Relaxed crystal structures

Sc3Ge4 (Cmcm), relaxed in r2SCAN:
{"group": "Cmcm", "cell": {"a": 3.838, "b": 10.131, "c": 13.656}, "sites": [["Sc", "4c", 0, 0.0562, 0.25], ["Sc", "8f", 0, 0.3351, 0.0971], ["Ge", "4a", 0, 0, 0], ["Ge", "4c", 0, 0.7881, 0.25], ["Ge", "8f", 0, 0.3746, 0.6088]]}

Sc3Ga4 (Cmcm), no spin, relaxed in r2SCAN:
{"group": "Cmcm", "cell": {"a": 3.952, "b": 10.158, "c": 13.232}, "sites": [["Sc", "4c", 0, 0.0098, 0.25], ["Sc", "8f", 0, 0.2987, 0.1012], ["Ga", "4a", 0, 0, 0], ["Ga", "4c", 0, 0.7377, 0.25], ["Ga", "8f", 0, 0.4129, 0.602]]}

ScSi (Cmcm), no spin, relaxed in r2SCAN:
{"group": "Cmcm", "cell": {"a": 3.992, "b": 9.892, "c": 3.663}, "sites": [["Sc", "4c", 0, 0.1389, 0.25], ["Si", "4c", 0, 0.4193, 0.25]]}

Y3Ge5 (P-62c), relaxed in r2SCAN:
{"group": "P-62c", "cell": {"a": 6.891, "c": 8.359}, "sites": [["Y", "6g", 0.3322, 0, 0], ["Ge", "2b", 0, 0, 0.25], ["Ge", "2c", "1/3", "2/3", 0.25], ["Ge", "6h", 0.6694, 0.0686, 0.25]]}
